Relaxed structures from a DFT study of interstitial H near the interface of monoclinic HfO2(001) on amorphous SiO2

They can include metastable forms and reference structures, such as a clean host or a free molecule. Learned potentials proposed many of the starting structures, and made any amorphous part.

A periodic cell (HHf50O178Si39, charge -1), relaxed in r2SCAN:
268
Lattice="11.4649 0 0 0.1224 11.5557 0 0 0 26.6217" pbc="T T T"
O 3.428 11.25 0.042
O 10.518 1.801 0.1
O 0.499 4.045 0.052
O 1.075 6.684 0.136
O 2.856 8.562 0.15
O 7.907 8.809 0.116
O 6.151 4.121 0.277
O 2.741 2.209 0.442
O 9.615 5.285 0.519
O 0.571 9.283 0.502
O 7.447 0.224 0.64
Hf 5.663 11.385 0.712
O 5.429 6.93 0.879
Hf 9.978 9.003 0.966
Hf 3.508 6.728 1.111
Hf 0.794 2.248 1.233
Hf 7.733 4.491 1.244
Hf 4.707 3.141 1.319
Hf 9.122 0.786 1.4
O 3.417 4.694 1.519
Hf 2.391 10.09 1.543
Hf 0.098 5.562 1.568
Hf 6.813 7.961 1.703
O 1.181 0.311 1.765
O 8.308 2.691 1.801
O 5.849 9.706 1.893
O 10.576 7.337 1.976
O 5.492 1.43 2.34
O 10.126 10.688 2.387
O 7.747 6.161 2.469
O 0.914 3.778 2.552
O 3.277 8.452 2.594
O 10.818 1.752 2.741
O 1.593 6.324 2.748
O 8.605 8.678 2.731
O 3.875 11.002 2.741
O 6.276 4.026 2.819
H 3.884 6.272 3.044
O 3.561 2.848 3.181
O 10.312 5.114 3.232
O 8.158 0.572 3.289
O 1.23 9.744 3.273
Hf 0.224 0.01 3.645
Hf 2.776 4.721 3.567
O 5.933 7.611 3.567
Hf 7.167 2.314 3.689
Hf 9.486 6.967 3.705
Hf 4.84 9.368 3.752
Hf 3.989 1.076 4.002
Hf 10.912 3.37 4.149
Hf 1.801 7.928 4.118
Hf 8.676 10.312 4.088
Hf 6.275 5.682 4.199
O 1.951 0.804 4.396
O 8.892 3.036 4.503
O 11.232 7.568 4.546
O 6.663 10.072 4.451
O 4.412 5.031 4.766
O 5.873 1.325 5.018
O 10.554 10.562 5.042
O 1.34 3.672 5.106
O 8.196 5.93 5.111
O 3.68 8.244 5.173
O 11.171 1.48 5.34
O 4.374 10.736 5.343
O 6.668 3.751 5.404
O 2.116 6.117 5.377
O 8.956 8.389 5.376
O 3.614 2.065 5.901
O 10.519 4.414 5.95
O 1.379 8.984 5.908
O 8.293 11.314 5.931
O 5.953 6.614 6.069
Hf 1.616 1.764 6.265
Hf 8.516 4.056 6.339
Hf 10.868 8.621 6.322
Hf 6.29 10.984 6.284
Hf 3.94 6.324 6.406
Hf 9.924 0.424 6.697
Hf 5.319 2.785 6.706
Hf 0.811 5.063 6.749
Hf 3.121 9.654 6.734
Hf 7.708 7.353 6.776
O 2.154 11.457 7.037
O 9.002 2.244 7.141
O 6.727 9.136 7.1
O 11.34 6.861 7.219
O 4.462 4.571 7.291
O 6.219 1.079 7.645
O 10.896 10.284 7.636
O 1.679 3.365 7.718
O 8.591 5.669 7.764
O 4.013 7.961 7.788
O 4.796 10.531 7.93
O 0.117 1.303 7.95
O 7.051 3.635 8.011
O 2.455 5.916 8.038
O 9.369 8.198 8.03
O 8.836 0.084 8.516
O 4.272 2.423 8.546
O 2.012 9.302 8.502
O 11.166 4.707 8.605
O 6.672 7.034 8.692
Hf 7.927 1.879 8.898
Hf 5.678 8.811 8.934
Hf 1.102 11.121 8.861
Hf 3.337 4.21 9.003
Hf 10.249 6.513 9.046
Hf 4.715 0.604 9.275
Hf 9.394 9.837 9.34
Hf 0.173 2.901 9.363
Hf 7.112 5.206 9.43
Hf 2.509 7.563 9.447
O 2.721 0.24 9.678
O 7.408 9.531 9.728
O 9.653 2.438 9.879
O 5.117 4.87 9.919
O 0.542 7.109 9.912
O 6.599 0.841 10.247
O 11.269 10.127 10.197
O 2.026 3.165 10.322
O 8.971 5.381 10.398
O 4.441 7.729 10.408
O 0.472 0.99 10.542
O 7.348 3.291 10.545
O 5.149 10.228 10.512
O 2.837 5.6 10.645
O 9.701 7.913 10.732
O 4.328 1.618 11.08
O 2.12 8.851 11.104
O 8.976 10.965 11.13
O 11.261 3.888 11.259
Hf 2.323 1.202 11.526
Hf 9.226 3.634 11.588
Hf 4.727 5.922 11.645
O 6.729 6.128 11.55
Hf 7.071 10.46 11.594
Hf 0.123 8.258 11.698
Hf 6.142 2.199 11.791
Hf 10.758 11.539 11.817
Hf 3.862 9.468 11.898
Hf 1.566 4.587 12.033
Hf 8.431 7.038 12.374
O 7.556 8.772 12.385
O 3.04 11.145 12.374
O 5.017 3.842 12.517
O 1.47 6.885 12.565
O 11.012 9.842 12.707
O 9.649 1.654 12.803
O 7.215 0.67 12.877
O 2.542 2.882 12.854
O 4.005 7.738 13.031
O 0.7 0.659 13.143
O 7.617 3.077 13.057
O 9.368 4.941 13.099
O 5.474 10.492 13.088
O 10.5 7.08 13.182
O 3.297 5.404 13.28
O 4.773 1.573 13.626
Si 8.256 1.706 13.645
Si 4 3.076 13.551
Si 2.715 6.892 13.592
O 0.495 4.787 13.669
Si 10.605 5.591 13.941
Si 5.032 0.022 14.243
O 1.593 9.814 14.266
O 8.09 6.938 14.366
Si 0.831 11.286 14.454
O 3.87 3.504 15.06
O 2.277 7.391 15.077
O 3.939 10.984 15.093
O 10.788 11.038 15.054
O 8.201 1.671 15.273
O 6.14 0.226 15.393
O 10.421 5.4 15.547
Si 1.582 8.786 15.534
O 8.927 9.149 15.567
O 1.535 0.408 15.699
Si 8.224 7.678 15.77
O 11.491 8.637 15.931
Si 10.335 9.79 15.998
Si 6.888 1.373 16.23
Si 2.897 11.101 16.304
O 5.987 2.724 16.43
O 6.761 7.832 16.424
Si 4.595 3.571 16.486
O 2.407 9.588 16.694
O 4.774 5.149 16.776
O 9.044 6.929 16.987
Si 10.263 5.877 17.078
O 3.518 2.962 17.516
O 10.249 10.344 17.5
O 3.416 0.306 17.566
O 0.159 6.596 17.584
O 4.558 7.706 17.648
O 7.209 0.775 17.699
Si 6.07 8.311 17.785
Si 4.195 6.142 17.923
O 6.315 9.899 17.852
O 2.615 5.977 18.115
O 10.018 4.708 18.222
Si 3.071 1.677 18.368
O 1.494 1.688 18.69
Si 7.03 11.073 18.706
Si 1.211 6.382 18.782
Si 10.068 10.583 19.073
O 6.62 7.709 19.203
O 4.963 5.661 19.259
O 8.466 10.67 19.365
O 10.728 0.378 19.473
O 1.374 7.733 19.634
O 3.972 1.725 19.689
Si 10.708 4.397 19.692
O 0.65 5.203 19.737
Si 0.383 1.473 19.855
O 10.764 9.375 19.907
O 5.942 11.371 19.861
O 11.024 2.847 19.979
Si 6.116 6.439 20.074
O 7.37 5.47 20.326
O 1.822 10.155 20.448
Si 0.748 8.93 20.497
Si 4.826 0.787 20.68
O 9.781 4.866 20.935
O 1.191 1.024 21.209
O 5.858 1.723 21.479
O 5.43 6.814 21.502
O 3.688 0.001 21.561
Si 8.314 5.029 21.564
Si 2.203 11.257 21.595
O 5.181 4.185 21.972
O 0.573 8.49 22.048
O 7.725 3.612 22.153
Si 6.225 3.007 22.367
Si 5.001 5.682 22.587
O 8.287 6.209 22.695
O 1.724 10.618 23.023
O 3.532 5.831 23.169
Si 0.757 9.338 23.419
O 6.006 5.771 23.849
O 6.029 2.455 23.881
O 10.777 9.818 23.934
Si 7.371 6.587 24.003
O 10.066 0.695 24.325
O 7.054 8.14 24.267
O 11.256 2.945 24.409
O 1.697 4.683 24.39
O 3.516 1.375 24.547
O 8.264 10.357 24.485
Si 3.209 5.174 24.639
O 1.355 8.417 24.598
O 10.67 5.453 24.746
Si 9.784 10.745 24.793
Si 4.775 2.388 24.883
O 4.112 3.847 24.943
Si 0.316 4.332 25.067
Si 11.086 1.564 25.19
O 8.12 6.002 25.313
Si 7.245 9.388 25.307
O 1.101 0.934 25.566
O 5.925 10.19 25.722
O 3.453 6.197 25.794
Si 9.668 6.198 25.77
Si 2.716 1.003 25.918
O 10.096 7.719 25.968
Si 1.373 8.172 26.198
O 5.207 1.777 26.339
O 9.956 10.745 26.407

A periodic cell (HHf50O178Si39, net moment 1 μB), relaxed in r2SCAN:
268
Lattice="11.4649 0 0 0.1224 11.5557 0 0 0 26.6217" pbc="T T T"
O 0.529 4.085 0.042
O 10.496 1.839 0.093
O 2.88 8.644 0.083
O 7.935 8.847 0.103
O 3.449 11.322 0.08
O 1.169 6.735 0.188
O 6.141 4.164 0.292
O 2.776 2.298 0.49
O 9.639 5.302 0.524
O 0.588 9.315 0.5
O 7.45 0.259 0.617
Hf 5.676 11.412 0.681
O 5.456 7.007 0.766
Hf 3.543 6.78 0.947
Hf 9.995 9.024 0.966
Hf 0.783 2.238 1.213
Hf 7.749 4.498 1.231
Hf 9.124 0.795 1.393
Hf 4.719 3.19 1.372
Hf 2.407 10.102 1.541
Hf 0.125 5.589 1.569
O 3.599 4.893 1.737
Hf 6.825 7.998 1.671
O 1.191 0.317 1.762
O 8.306 2.697 1.796
O 5.849 9.733 1.877
O 10.632 7.363 1.99
O 5.466 1.459 2.358
O 10.131 10.696 2.387
O 0.909 3.785 2.532
O 7.751 6.169 2.458
O 3.295 8.358 2.56
O 10.817 1.754 2.728
O 8.616 8.677 2.713
O 6.288 4.029 2.82
O 1.675 6.284 2.804
O 3.858 10.975 2.773
O 3.488 2.834 3.2
O 10.333 5.126 3.227
O 8.148 0.569 3.278
O 1.249 9.74 3.263
O 5.913 7.599 3.501
Hf 0.21 0.008 3.646
Hf 7.151 2.304 3.684
Hf 2.606 4.634 3.681
Hf 9.5 6.981 3.705
Hf 4.841 9.355 3.742
Hf 3.966 1.045 4.035
Hf 10.867 3.358 4.147
Hf 1.775 7.94 4.121
Hf 8.669 10.308 4.091
Hf 6.341 5.702 4.164
O 1.929 0.788 4.399
O 4.319 5.46 4.422
O 6.656 10.047 4.443
O 8.87 3.043 4.493
O 11.231 7.563 4.554
H 4.511 3.488 4.867
O 5.879 1.314 5.025
O 10.553 10.552 5.039
O 1.33 3.627 5.095
O 8.238 5.945 5.113
O 3.651 8.252 5.152
O 11.141 1.47 5.327
O 4.373 10.721 5.338
O 6.652 3.8 5.383
O 2.065 6.076 5.402
O 8.952 8.399 5.367
O 1.366 8.961 5.917
O 8.283 11.299 5.923
O 3.589 1.906 5.982
O 10.515 4.385 5.952
O 5.962 6.585 6.051
Hf 1.576 1.726 6.292
Hf 10.853 8.62 6.338
Hf 6.279 10.97 6.291
Hf 8.5 4.06 6.35
Hf 3.93 6.372 6.369
Hf 9.904 0.415 6.705
Hf 5.316 2.763 6.694
Hf 3.107 9.655 6.739
Hf 0.785 5.064 6.785
Hf 7.706 7.352 6.785
O 2.099 11.419 7.025
O 8.976 2.238 7.126
O 4.35 4.537 7.114
O 6.712 9.125 7.088
O 11.318 6.855 7.228
O 6.219 1.048 7.649
O 10.878 10.273 7.641
O 1.656 3.349 7.708
O 8.582 5.656 7.768
O 4.009 7.956 7.76
O 0.097 1.29 7.946
O 4.777 10.524 7.923
O 7.019 3.631 7.988
O 2.446 5.923 8.036
O 9.352 8.193 8.028
O 8.829 0.084 8.518
O 4.304 2.452 8.547
O 2.011 9.295 8.508
O 11.157 4.707 8.619
O 6.672 7.039 8.681
Hf 7.908 1.876 8.897
Hf 5.668 8.811 8.936
Hf 1.086 11.108 8.875
Hf 3.324 4.21 8.972
Hf 10.233 6.515 9.067
Hf 4.707 0.606 9.272
Hf 0.161 2.894 9.37
Hf 7.103 5.207 9.431
Hf 9.382 9.832 9.352
Hf 2.496 7.553 9.454
O 2.706 0.266 9.646
O 7.393 9.539 9.716
O 5.095 4.904 9.849
O 9.636 2.441 9.864
O 0.531 7.1 9.918
O 6.594 0.838 10.246
O 11.262 10.121 10.202
O 2.026 3.176 10.298
O 8.967 5.382 10.403
O 4.433 7.735 10.389
O 0.459 0.989 10.54
O 7.331 3.294 10.531
O 5.136 10.233 10.504
O 2.831 5.601 10.636
O 9.69 7.918 10.724
O 4.319 1.612 11.068
O 2.113 8.84 11.107
O 8.97 10.953 11.134
O 11.255 3.865 11.259
Hf 2.315 1.208 11.52
O 6.716 6.111 11.52
Hf 9.215 3.625 11.589
Hf 4.711 5.919 11.63
Hf 7.06 10.458 11.596
Hf 0.116 8.251 11.708
Hf 6.132 2.191 11.789
Hf 10.753 11.533 11.83
Hf 3.859 9.463 11.895
Hf 1.556 4.589 12.032
O 3.026 11.141 12.341
Hf 8.416 7.026 12.369
O 7.524 8.754 12.362
O 5.006 3.849 12.483
O 1.466 6.877 12.569
O 11.004 9.833 12.71
O 9.641 1.653 12.793
O 2.538 2.884 12.841
O 7.21 0.663 12.875
O 7.608 3.069 13.046
O 4.011 7.711 13.003
O 0.701 0.662 13.139
O 9.357 4.93 13.094
O 5.46 10.5 13.082
O 10.488 7.068 13.166
O 3.289 5.391 13.274
Si 3.995 3.093 13.539
O 4.776 1.587 13.606
Si 8.25 1.702 13.644
Si 2.718 6.884 13.591
O 0.482 4.779 13.66
Si 10.592 5.583 13.938
Si 5.033 0.037 14.239
O 1.601 9.829 14.261
O 8.082 6.931 14.352
Si 0.838 11.299 14.46
O 10.791 11.046 15.046
O 3.877 3.509 15.051
O 2.294 7.406 15.069
O 3.93 11.014 15.081
O 8.204 1.673 15.268
O 6.14 0.238 15.387
O 10.411 5.397 15.541
Si 1.596 8.8 15.53
O 8.942 9.143 15.523
O 1.533 0.423 15.707
Si 8.227 7.684 15.752
O 11.505 8.647 15.924
Si 10.339 9.791 15.982
Si 6.89 1.384 16.229
Si 2.903 11.12 16.307
O 5.997 2.739 16.418
O 6.765 7.86 16.397
Si 4.604 3.585 16.478
O 2.421 9.602 16.688
O 4.781 5.164 16.757
O 9.046 6.94 16.971
Si 10.262 5.883 17.073
O 3.533 2.978 17.514
O 10.225 10.336 17.484
O 3.427 0.323 17.566
O 0.167 6.593 17.567
O 4.573 7.717 17.644
O 7.206 0.788 17.698
Si 6.084 8.324 17.769
Si 4.209 6.153 17.913
O 6.319 9.911 17.853
O 2.63 5.989 18.108
O 10.014 4.721 18.222
Si 3.084 1.695 18.369
O 1.506 1.707 18.687
Si 7.032 11.086 18.708
Si 1.219 6.382 18.767
Si 10.066 10.589 19.057
O 4.989 5.665 19.242
O 6.66 7.705 19.171
O 10.742 0.38 19.441
O 8.469 10.688 19.367
O 1.37 7.733 19.623
O 3.982 1.742 19.694
Si 10.717 4.402 19.683
O 0.665 5.198 19.718
Si 0.385 1.479 19.839
O 10.762 9.382 19.891
O 5.945 11.384 19.865
O 11.019 2.849 19.968
Si 6.151 6.442 20.044
O 7.396 5.468 20.318
O 1.823 10.153 20.444
Si 0.744 8.933 20.48
Si 4.826 0.794 20.684
O 9.809 4.878 20.939
O 1.183 1.026 21.2
O 5.853 1.719 21.508
O 5.471 6.832 21.475
O 3.682 0.009 21.561
Si 8.337 5.027 21.556
Si 2.197 11.261 21.584
O 5.225 4.2 21.968
O 0.56 8.493 22.034
O 7.756 3.606 22.146
Si 6.254 3.011 22.366
Si 5.033 5.705 22.552
O 8.297 6.2 22.699
O 1.711 10.626 23.018
O 3.54 5.834 23.093
Si 0.748 9.341 23.398
O 5.996 5.825 23.849
O 6.062 2.489 23.897
O 10.772 9.809 23.941
Si 7.384 6.605 23.995
O 10.122 0.701 24.317
O 7.099 8.168 24.256
O 11.244 2.981 24.403
O 1.699 4.699 24.351
O 8.274 10.411 24.487
O 3.533 1.426 24.572
Si 3.214 5.183 24.551
O 1.34 8.41 24.581
O 10.691 5.493 24.748
Si 9.803 10.764 24.791
Si 4.805 2.433 24.89
O 4.127 3.889 24.922
Si 0.326 4.36 25.054
Si 11.092 1.607 25.192
O 8.128 6.025 25.32
Si 7.265 9.418 25.29
O 1.125 1.054 25.65
O 3.456 6.228 25.701
O 5.935 10.207 25.711
Si 9.677 6.215 25.772
Si 2.757 1.087 25.959
O 10.132 7.726 25.992
Si 1.381 8.22 26.181
O 5.215 1.831 26.36
O 9.971 10.768 26.409

A periodic cell (HHf50O178Si39, net moment 1 μB), relaxed in r2SCAN:
268
Lattice="11.4649 0 0 0.1224 11.5557 0 0 0 26.6217" pbc="T T T"
O 10.496 1.837 0.107
O 0.535 4.084 0.055
O 2.874 8.652 0.086
O 7.943 8.855 0.126
O 3.451 11.323 0.096
O 1.179 6.739 0.216
O 6.13 4.195 0.326
O 2.776 2.294 0.512
O 9.645 5.293 0.539
O 0.584 9.315 0.518
O 7.451 0.263 0.615
O 5.457 7.128 0.663
Hf 5.68 11.41 0.691
Hf 3.558 6.808 0.926
Hf 9.994 9.021 0.986
Hf 0.777 2.236 1.228
Hf 7.758 4.49 1.249
Hf 9.123 0.788 1.403
Hf 4.723 3.178 1.391
Hf 0.13 5.587 1.591
Hf 2.404 10.102 1.558
O 3.567 4.893 1.721
Hf 6.823 8.012 1.691
O 1.188 0.317 1.78
O 8.313 2.685 1.807
O 5.858 9.754 1.906
O 10.626 7.355 2.008
O 5.459 1.436 2.365
H 5.085 5.865 2.382
O 10.132 10.693 2.404
O 7.733 6.171 2.451
O 0.903 3.774 2.55
O 3.293 8.353 2.568
O 10.811 1.748 2.747
O 8.617 8.677 2.731
O 6.309 3.983 2.836
O 1.66 6.27 2.847
O 3.841 10.972 2.791
O 3.537 2.862 3.23
O 10.316 5.117 3.237
O 8.139 0.554 3.282
O 1.244 9.738 3.279
O 5.936 7.639 3.539
Hf 0.206 0.006 3.662
Hf 7.145 2.284 3.704
Hf 2.592 4.616 3.72
Hf 9.483 6.972 3.72
Hf 4.831 9.367 3.764
Hf 3.964 1.062 4.037
Hf 1.765 7.936 4.139
Hf 8.662 10.306 4.108
Hf 10.847 3.356 4.163
Hf 6.285 5.69 4.164
O 1.928 0.796 4.416
O 8.849 3.034 4.517
O 4.296 5.367 4.511
O 6.647 10.063 4.466
O 11.215 7.563 4.573
O 5.854 1.321 5.043
O 1.298 3.64 5.109
O 8.21 5.931 5.114
O 10.543 10.557 5.055
O 3.64 8.253 5.166
O 11.143 1.474 5.348
O 6.592 3.786 5.4
O 2.049 6.085 5.436
O 8.938 8.393 5.382
O 4.363 10.734 5.363
O 3.585 2.058 5.911
O 1.354 8.975 5.931
O 8.275 11.31 5.937
O 10.488 4.389 5.968
O 5.94 6.593 6.058
Hf 1.583 1.74 6.299
Hf 6.273 10.968 6.311
Hf 8.466 4.064 6.357
Hf 3.915 6.357 6.398
Hf 10.839 8.623 6.353
Hf 9.898 0.424 6.722
Hf 5.309 2.757 6.727
Hf 0.76 5.068 6.802
Hf 7.685 7.346 6.789
Hf 3.098 9.655 6.754
O 2.13 11.449 7.05
O 8.962 2.244 7.143
O 6.703 9.126 7.105
O 4.36 4.538 7.162
O 11.307 6.862 7.247
O 6.203 1.056 7.668
O 1.643 3.356 7.722
O 10.872 10.28 7.654
O 8.566 5.658 7.777
O 3.994 7.96 7.78
O 4.773 10.523 7.945
O 0.092 1.294 7.962
O 7.007 3.632 8.009
O 9.34 8.198 8.042
O 2.436 5.92 8.06
O 8.818 0.086 8.532
O 1.997 9.301 8.519
O 4.266 2.432 8.553
O 11.143 4.711 8.637
O 6.654 7.035 8.692
Hf 7.904 1.879 8.916
Hf 1.079 11.116 8.89
Hf 3.313 4.211 8.993
Hf 5.658 8.81 8.954
Hf 10.219 6.521 9.082
Hf 4.696 0.6 9.297
Hf 0.152 2.897 9.386
Hf 7.09 5.209 9.449
Hf 9.373 9.835 9.365
Hf 2.486 7.559 9.469
O 2.698 0.251 9.68
O 7.384 9.538 9.734
O 9.629 2.441 9.882
O 5.086 4.891 9.879
O 0.52 7.105 9.933
O 11.252 10.127 10.214
O 6.583 0.84 10.264
O 2.015 3.174 10.316
O 8.955 5.385 10.417
O 4.422 7.734 10.406
O 5.128 10.232 10.525
O 0.451 0.992 10.556
O 7.324 3.295 10.55
O 2.821 5.602 10.656
O 9.68 7.921 10.74
O 4.309 1.618 11.086
O 2.103 8.845 11.122
O 8.96 10.957 11.148
O 11.245 3.87 11.275
Hf 2.305 1.207 11.542
O 6.706 6.115 11.537
Hf 9.207 3.627 11.606
Hf 4.7 5.919 11.65
Hf 7.052 10.459 11.614
Hf 0.108 8.253 11.723
Hf 6.124 2.194 11.808
Hf 10.743 11.536 11.843
Hf 3.848 9.466 11.915
Hf 1.547 4.59 12.05
Hf 8.408 7.028 12.386
O 7.519 8.757 12.381
O 3.023 11.145 12.37
O 4.999 3.85 12.508
O 1.457 6.882 12.586
O 10.995 9.836 12.724
O 9.633 1.656 12.809
O 7.203 0.666 12.892
O 2.529 2.886 12.86
O 4.001 7.715 13.023
O 7.6 3.072 13.064
O 9.348 4.934 13.109
O 5.456 10.5 13.1
O 0.693 0.663 13.153
O 10.48 7.071 13.182
O 3.279 5.395 13.294
O 4.767 1.585 13.625
Si 3.987 3.09 13.56
Si 2.707 6.888 13.61
Si 8.243 1.704 13.661
O 0.473 4.782 13.677
Si 10.583 5.586 13.955
Si 5.026 0.036 14.257
O 1.592 9.829 14.277
O 8.079 6.934 14.37
Si 0.832 11.3 14.475
O 3.864 3.505 15.072
O 2.284 7.408 15.088
O 3.927 11.007 15.1
O 10.785 11.05 15.061
O 8.197 1.674 15.285
O 6.133 0.239 15.405
Si 1.586 8.802 15.548
O 8.934 9.149 15.541
O 10.401 5.397 15.557
O 1.53 0.425 15.719
Si 8.224 7.687 15.77
O 11.495 8.651 15.943
Si 10.331 9.797 16
Si 6.883 1.385 16.246
Si 2.897 11.12 16.323
O 5.99 2.74 16.433
O 6.761 7.859 16.414
Si 4.597 3.586 16.495
O 2.41 9.604 16.707
O 4.776 5.165 16.769
O 9.047 6.946 16.988
Si 10.259 5.885 17.089
O 3.531 2.981 17.538
O 10.219 10.346 17.5
O 3.423 0.326 17.58
O 0.17 6.589 17.576
O 7.199 0.79 17.716
O 4.571 7.718 17.662
Si 6.082 8.325 17.786
Si 4.21 6.153 17.928
O 6.316 9.912 17.868
O 2.632 5.988 18.128
O 10.011 4.726 18.24
Si 3.08 1.696 18.388
O 1.502 1.704 18.705
Si 7.027 11.087 18.725
Si 1.219 6.383 18.78
Si 10.06 10.593 19.074
O 6.662 7.706 19.185
O 4.995 5.663 19.254
O 8.463 10.691 19.384
O 10.736 0.382 19.463
O 1.366 7.737 19.632
O 3.977 1.739 19.714
Si 10.717 4.404 19.699
O 0.663 5.201 19.734
Si 0.382 1.48 19.858
O 10.758 9.383 19.905
O 5.939 11.381 19.882
O 11.019 2.851 19.984
Si 6.155 6.441 20.057
O 7.4 5.467 20.333
Si 0.74 8.934 20.492
O 1.818 10.155 20.46
Si 4.821 0.791 20.703
O 9.811 4.879 20.958
O 1.18 1.026 21.219
O 5.85 1.715 21.526
O 5.474 6.832 21.487
O 3.677 0.006 21.58
Si 8.338 5.024 21.573
Si 2.192 11.26 21.601
O 5.231 4.199 21.979
O 0.556 8.49 22.046
O 7.759 3.601 22.158
Si 6.256 3.008 22.38
Si 5.035 5.703 22.563
O 8.295 6.194 22.718
O 1.705 10.621 23.035
O 3.538 5.826 23.091
Si 0.741 9.336 23.411
O 6.064 2.49 23.913
O 5.992 5.827 23.864
Si 7.383 6.6 24.015
O 10.764 9.804 23.952
O 10.123 0.696 24.331
O 7.107 8.163 24.276
O 11.239 2.978 24.418
O 1.694 4.689 24.353
Si 3.208 5.178 24.548
O 8.27 10.411 24.506
O 3.537 1.425 24.592
O 1.328 8.404 24.595
O 10.695 5.493 24.763
Si 9.8 10.761 24.806
Si 4.806 2.437 24.904
O 4.126 3.89 24.928
Si 0.325 4.356 25.068
Si 11.091 1.604 25.206
O 8.131 6.017 25.337
Si 7.266 9.414 25.31
O 1.126 1.054 25.664
O 3.445 6.23 25.693
O 5.933 10.199 25.726
Si 9.679 6.21 25.79
Si 2.757 1.087 25.978
O 10.136 7.72 26.012
Si 1.371 8.221 26.195
O 5.221 1.844 26.377
O 9.974 10.766 26.424
